Relaxed surfaces of MnTe4Cu4 (P-3m1)

Miller indices refer to the conventional cell with roughly a = 4.1 Å, c = 14.0 Å. A slab's termination, or an adsorbate's site, needn't be the most stable one. Unless it was free, the lattice is the bulk crystal's, which may come from another functional.

A (0001) slab with OH added as an adsorbate (24 Cu, 1 H, 6 Mn, 1 O and 24 Te atoms, net moment 0.1 μB), relaxed in r2SCAN with the first 27 atoms held:
56
Lattice="0 6.9733 0 -6.039 3.4866 0 0 0 40.0624" pbc="T T F"
Te -4.026 2.324 5.878
Te 0 2.324 5.878
Te -2.013 5.811 5.878
Cu -2.013 1.162 7.021
Cu -4.026 4.649 7.021
Cu 0 4.649 7.021
Cu -4.026 2.324 8.38
Cu 0 2.324 8.38
Cu -2.013 5.811 8.38
Te -2.013 1.162 9.718
Te -4.026 4.649 9.718
Te 0 4.649 9.718
Mn 0 0 11.418
Mn -2.013 3.487 11.418
Mn -4.026 6.973 11.418
Te -4.026 2.324 13.119
Te 0 2.324 13.119
Te -2.013 5.811 13.119
Cu -2.013 1.162 14.455
Cu -4.026 4.649 14.455
Cu 0 4.649 14.455
Cu -4.026 2.324 15.814
Cu 0 2.324 15.814
Cu -2.013 5.811 15.814
Te -2.013 1.162 16.961
Te -4.026 4.649 16.961
Te 0 4.649 16.961
Te -3.986 2.362 20.589
Te -5.992 5.836 20.59
Te -1.971 5.842 20.593
Cu -1.972 1.195 21.735
Cu -5.995 8.165 21.735
Cu -3.981 4.681 21.755
Cu -3.978 2.353 23.089
Cu -5.997 5.849 23.09
Cu -1.969 5.842 23.096
Te -1.965 1.197 24.428
Te -3.992 4.676 24.44
Te -5.988 8.171 24.428
Mn -1.956 3.539 26.116
Mn -3.958 7.006 26.121
Mn -6.026 3.501 26.152
Te -3.925 2.326 27.781
Te -1.964 5.844 27.826
Te -5.997 5.909 27.778
Cu -1.975 1.222 29.191
Cu -5.972 8.146 29.193
Cu -5.698 3.692 29.335
Cu -0.012 2.432 30.497
Cu -1.679 6.012 30.524
Cu -3.946 9.244 30.497
Te -3.846 4.755 31.045
Te -1.949 1.277 31.74
Te -5.911 8.15 31.742
O -4.043 4.58 33.013
H -4.56 5.338 33.316

A (0001) slab with O2H added as an adsorbate (24 Cu, 1 H, 6 Mn, 2 O and 24 Te atoms, net moment 0.3 μB), relaxed in r2SCAN with the first 27 atoms held:
57
Lattice="0 6.9733 0 -6.039 3.4866 0 0 0 40.0624" pbc="T T F"
Te -4.026 2.324 5.878
Te 0 2.324 5.878
Te -2.013 5.811 5.878
Cu -2.013 1.162 7.021
Cu -4.026 4.649 7.021
Cu 0 4.649 7.021
Cu -4.026 2.324 8.38
Cu 0 2.324 8.38
Cu -2.013 5.811 8.38
Te -2.013 1.162 9.718
Te -4.026 4.649 9.718
Te 0 4.649 9.718
Mn 0 0 11.418
Mn -2.013 3.487 11.418
Mn -4.026 6.973 11.418
Te -4.026 2.324 13.119
Te 0 2.324 13.119
Te -2.013 5.811 13.119
Cu -2.013 1.162 14.455
Cu -4.026 4.649 14.455
Cu 0 4.649 14.455
Cu -4.026 2.324 15.814
Cu 0 2.324 15.814
Cu -2.013 5.811 15.814
Te -2.013 1.162 16.961
Te -4.026 4.649 16.961
Te 0 4.649 16.961
Te -0.007 2.326 20.58
Te -2.014 5.812 20.577
Te -4.027 9.295 20.58
Cu -4.029 4.65 21.723
Cu -0.003 4.65 21.729
Cu -2.015 8.133 21.729
Cu -0.002 2.324 23.082
Cu -2.021 5.806 23.08
Cu -4.03 9.299 23.083
Te -4.031 4.647 24.417
Te -0.005 4.651 24.421
Te -2.015 8.133 24.42
Mn -2.017 3.484 26.111
Mn -4.027 6.973 26.111
Mn -0.015 6.968 26.118
Te -4.031 2.329 27.807
Te -6.034 5.817 27.805
Te -2.049 5.787 27.833
Cu -2.019 1.241 29.125
Cu -4.085 4.617 29.188
Cu -5.979 8.088 29.156
Cu -1.685 5.996 30.394
Cu -4.027 2.402 30.511
Cu -5.985 5.798 30.511
Te -2.023 1.208 31.638
Te -3.948 4.718 31.734
Te -5.996 8.131 31.672
O -5.199 3.668 33.106
H -0.316 1.394 33.96
O -5.495 4.505 34.216

A (0001) slab with O2H added as an adsorbate (24 Cu, 1 H, 6 Mn, 2 O and 24 Te atoms, net moment 0.2 μB), relaxed in r2SCAN with the first 27 atoms held:
57
Lattice="0 6.9733 0 -6.039 3.4866 0 0 0 40.0624" pbc="T T F"
Te -4.026 2.324 5.878
Te 0 2.324 5.878
Te -2.013 5.811 5.878
Cu -2.013 1.162 7.021
Cu -4.026 4.649 7.021
Cu 0 4.649 7.021
Cu -4.026 2.324 8.38
Cu 0 2.324 8.38
Cu -2.013 5.811 8.38
Te -2.013 1.162 9.718
Te -4.026 4.649 9.718
Te 0 4.649 9.718
Mn 0 0 11.418
Mn -2.013 3.487 11.418
Mn -4.026 6.973 11.418
Te -4.026 2.324 13.119
Te 0 2.324 13.119
Te -2.013 5.811 13.119
Cu -2.013 1.162 14.455
Cu -4.026 4.649 14.455
Cu 0 4.649 14.455
Cu -4.026 2.324 15.814
Cu 0 2.324 15.814
Cu -2.013 5.811 15.814
Te -2.013 1.162 16.961
Te -4.026 4.649 16.961
Te 0 4.649 16.961
Te -6.038 5.798 20.585
Te -2.018 5.8 20.58
Te -4.019 9.286 20.58
Cu -4.025 4.633 21.733
Cu -6.038 8.128 21.72
Cu -2.011 8.12 21.733
Cu -6.037 5.798 23.086
Cu -2.013 5.796 23.083
Cu -4.024 9.282 23.082
Te -4.022 4.636 24.426
Te -6.038 8.119 24.416
Te -2.013 8.123 24.426
Mn -2.015 3.477 26.116
Mn -4.023 6.966 26.113
Mn -6.036 10.424 26.108
Te -6.035 5.776 27.788
Te -2.008 5.796 27.828
Te -4.031 9.28 27.833
Cu -0.006 4.605 29.109
Cu -2 1.166 29.154
Cu -4.031 4.65 29.157
Cu -6.036 5.921 30.439
Cu -3.897 2.386 30.512
Cu -2.122 5.862 30.504
Te -6.026 8.309 31.649
Te -1.938 1.202 31.66
Te -4.093 4.702 31.665
O -6.021 6.852 33.236
O 0 4.042 34.49
H -0.944 4.03 34.711

A (0001) slab (24 Cu, 6 Mn and 24 Te atoms), relaxed in r2SCAN with the first 27 atoms held:
54
Lattice="0 6.9733 0 -6.039 3.4866 0 0 0 40.0624" pbc="T T F"
Te -4.026 2.324 5.878
Te 0 2.324 5.878
Te -2.013 5.811 5.878
Cu -2.013 1.162 7.021
Cu -4.026 4.649 7.021
Cu 0 4.649 7.021
Cu -4.026 2.324 8.38
Cu 0 2.324 8.38
Cu -2.013 5.811 8.38
Te -2.013 1.162 9.718
Te -4.026 4.649 9.718
Te 0 4.649 9.718
Mn 0 0 11.418
Mn -2.013 3.487 11.418
Mn -4.026 6.973 11.418
Te -4.026 2.324 13.119
Te 0 2.324 13.119
Te -2.013 5.811 13.119
Cu -2.013 1.162 14.455
Cu -4.026 4.649 14.455
Cu 0 4.649 14.455
Cu -4.026 2.324 15.814
Cu 0 2.324 15.814
Cu -2.013 5.811 15.814
Te -2.013 1.162 16.961
Te -4.026 4.649 16.961
Te 0 4.649 16.961
Te -4.015 2.332 20.564
Te -6.027 5.818 20.564
Te -2.001 5.818 20.565
Cu -2.001 1.17 21.714
Cu -4.015 4.656 21.714
Cu -6.027 8.143 21.714
Cu -4.014 2.332 23.067
Cu -6.027 5.818 23.067
Cu -2.001 5.819 23.068
Te -2.002 1.17 24.404
Te -4.014 4.656 24.403
Te -6.028 8.142 24.404
Mn -6.027 3.494 26.102
Mn -2.001 3.494 26.103
Mn -4.014 6.981 26.102
Te -4.017 2.331 27.799
Te -6.029 5.816 27.799
Te -2.004 5.818 27.799
Cu -2.002 1.171 29.138
Cu -4.014 4.657 29.139
Cu -6.028 8.142 29.138
Cu -4.018 2.331 30.493
Cu -6.03 5.817 30.493
Cu -2.004 5.817 30.49
Te -2.004 1.168 31.638
Te -4.016 4.656 31.638
Te -6.03 8.142 31.638

A (0001) slab with O2H added as an adsorbate (24 Cu, 1 H, 6 Mn, 2 O and 24 Te atoms, net moment 0.1 μB), relaxed in r2SCAN with the first 27 atoms held:
57
Lattice="0 6.9733 0 -6.039 3.4866 0 0 0 40.0624" pbc="T T F"
Te -4.026 2.324 5.878
Te 0 2.324 5.878
Te -2.013 5.811 5.878
Cu -2.013 1.162 7.021
Cu -4.026 4.649 7.021
Cu 0 4.649 7.021
Cu -4.026 2.324 8.38
Cu 0 2.324 8.38
Cu -2.013 5.811 8.38
Te -2.013 1.162 9.718
Te -4.026 4.649 9.718
Te 0 4.649 9.718
Mn 0 0 11.418
Mn -2.013 3.487 11.418
Mn -4.026 6.973 11.418
Te -4.026 2.324 13.119
Te 0 2.324 13.119
Te -2.013 5.811 13.119
Cu -2.013 1.162 14.455
Cu -4.026 4.649 14.455
Cu 0 4.649 14.455
Cu -4.026 2.324 15.814
Cu 0 2.324 15.814
Cu -2.013 5.811 15.814
Te -2.013 1.162 16.961
Te -4.026 4.649 16.961
Te 0 4.649 16.961
Te -4.003 2.351 20.584
Te -6.011 5.829 20.583
Te -1.997 5.828 20.583
Cu -1.989 1.182 21.728
Cu -6.017 8.157 21.729
Cu -4.005 4.669 21.755
Cu -3.996 2.34 23.087
Cu -6.015 5.841 23.086
Cu -1.999 5.828 23.085
Te -1.979 1.178 24.416
Te -4.009 4.665 24.437
Te -6.018 8.167 24.417
Mn -1.967 3.487 26.126
Mn -4.01 7.018 26.116
Mn -6.032 3.5 26.184
Te -3.98 2.311 27.767
Te -2.015 5.822 27.754
Te -6.025 5.864 27.782
Cu -1.955 1.172 29.128
Cu -6.014 8.199 29.123
Cu -0.107 2.474 30.437
Cu -1.971 5.847 30.368
Cu -3.965 9.166 30.417
Cu -6.032 3.517 30.47
Te -3.957 4.697 31.083
Te -2.039 1.195 31.715
Te -6.031 8.141 31.706
O -3.984 4.451 33.103
O -4.39 5.661 33.769
H -5.329 5.477 33.929

A (0001) slab (24 Cu, 6 Mn and 24 Te atoms), relaxed in r2SCAN with the first 27 atoms held:
54
Lattice="0 6.9733 0 -6.039 3.4866 0 0 0 40.0624" pbc="T T F"
Te -4.026 2.324 5.878
Te 0 2.324 5.878
Te -2.013 5.811 5.878
Cu -2.013 1.162 7.021
Cu -4.026 4.649 7.021
Cu 0 4.649 7.021
Cu -4.026 2.324 8.38
Cu 0 2.324 8.38
Cu -2.013 5.811 8.38
Te -2.013 1.162 9.718
Te -4.026 4.649 9.718
Te 0 4.649 9.718
Mn 0 0 11.418
Mn -2.013 3.487 11.418
Mn -4.026 6.973 11.418
Te -4.026 2.324 13.119
Te 0 2.324 13.119
Te -2.013 5.811 13.119
Cu -2.013 1.162 14.455
Cu -4.026 4.649 14.455
Cu 0 4.649 14.455
Cu -4.026 2.324 15.814
Cu 0 2.324 15.814
Cu -2.013 5.811 15.814
Te -2.013 1.162 16.961
Te -4.026 4.649 16.961
Te 0 4.649 16.961
Te -4.016 2.339 20.558
Te -6.023 5.814 20.558
Te -2.013 5.812 20.558
Cu -2.003 1.167 21.703
Cu -4.019 4.654 21.736
Cu -6.03 8.144 21.703
Cu -4.008 2.328 23.063
Cu -6.028 5.827 23.064
Cu -2.015 5.811 23.063
Te -1.995 1.163 24.386
Te -4.026 4.65 24.413
Te -6.03 8.152 24.386
Mn -1.979 3.476 26.111
Mn -4.019 7.01 26.111
Mn -0.021 6.962 26.178
Te -2.036 5.799 27.749
Te -3.995 2.31 27.752
Te -6.037 5.847 27.752
Cu -1.954 1.133 29.106
Cu -6.036 8.203 29.107
Cu -0.005 2.415 30.392
Cu -2.09 5.766 30.391
Cu -3.95 9.253 30.391
Cu -0.004 6.972 30.55
Te -4.006 4.663 31.555
Te -0.002 4.6 31.66
Te -2.058 8.158 31.66
